Relaxed structures: Al0.3125Ga0.6875Sb/AlAs0.0625Sb0.9375 on InAs(001)

Each layer is strained to the substrate's lattice, and an alloy is one quasirandom cell.

A superlattice of the two layers (Al33As2Ga15Sb46), relaxed in r2SCAN:
96
Lattice="8.6069 0 0 0 8.6069 0 0 0 37.0372" pbc="T T T"
Al 0.022 4.307 0.745
Ga 4.279 4.306 0.749
Al 0.004 8.604 0.782
Al 4.3 8.604 0.786
Sb 2.152 0.001 2.343
Sb 2.157 4.303 2.326
Sb 6.447 4.31 2.278
Sb 6.456 8.599 2.327
Ga 2.155 2.156 3.874
Al 6.452 2.158 3.856
Ga 6.452 6.445 3.856
Ga 2.155 6.451 3.87
Sb 0.004 2.157 5.407
Sb 4.3 2.154 5.412
Sb 8.602 6.45 5.397
Sb 4.308 6.452 5.401
Ga 4.303 4.307 6.943
Ga 8.606 4.307 6.943
Ga 4.305 8.603 6.94
Ga 8.605 8.603 6.939
Sb 6.453 0 8.481
Sb 2.151 4.311 8.473
Sb 6.455 4.304 8.478
Sb 2.154 8.598 8.476
Al 2.152 2.156 10.022
Ga 6.45 2.155 10.017
Ga 2.155 6.45 10.014
Ga 6.452 6.452 10.015
Sb 0.001 6.454 11.55
Sb 4.312 2.16 11.572
Sb 8.595 2.153 11.564
Sb 4.303 6.447 11.559
Ga 4.308 4.309 13.119
Al 8.6 4.309 13.116
Al 4.306 8.602 13.114
Al 8.605 8.602 13.11
Sb 2.152 0 14.662
Sb 2.158 4.304 14.656
Sb 6.447 4.312 14.689
Sb 6.456 8.595 14.664
Al 6.453 2.131 16.229
Ga 2.156 2.153 16.199
Ga 2.156 6.454 16.198
Ga 6.452 6.471 16.232
Sb 0.026 2.129 17.759
Sb 4.279 2.126 17.765
Sb 0.02 6.476 17.752
Sb 4.284 6.478 17.758
Al 0.01 4.304 19.271
Al 4.294 4.304 19.273
Al 0.112 8.605 19.363
Al 4.192 8.605 19.368
Sb 6.457 0 20.808
Sb 2.151 4.307 20.829
Sb 6.456 4.304 20.817
As 2.151 8.606 20.824
Al 2.152 2.047 22.277
Al 2.151 6.561 22.281
Al 6.456 2.146 22.365
Al 6.456 6.461 22.366
Sb 0.022 2.136 23.883
Sb 4.282 2.136 23.882
Sb 0.021 6.472 23.884
Sb 4.282 6.472 23.883
Al 0.015 4.304 25.433
Al 4.288 4.304 25.433
Al 0 0.001 25.456
Al 4.303 0.001 25.456
Sb 2.152 0.001 27.006
Sb 6.455 0.001 27.007
Sb 2.152 4.304 27.005
Sb 6.455 4.304 27.006
Al 6.455 2.137 28.579
Al 2.152 2.152 28.556
Al 2.152 6.456 28.556
Al 6.455 6.471 28.579
Sb 0.016 2.13 30.128
Sb 4.287 2.13 30.128
Sb 0.016 6.478 30.129
Sb 4.287 6.478 30.128
Al 0.005 4.304 31.643
Al 4.299 4.304 31.643
Al 0.105 0.001 31.734
Al 4.199 0.001 31.732
As 2.153 0.001 33.185
Sb 6.453 0.001 33.183
Sb 2.152 4.302 33.194
Sb 6.455 4.303 33.19
Al 2.155 2.046 34.642
Al 2.155 6.561 34.637
Al 6.454 2.147 34.738
Al 6.454 6.46 34.736
Sb 0.027 2.132 36.246
Sb 0.03 6.475 36.24
Sb 4.277 6.469 36.248
Sb 4.279 2.137 36.252
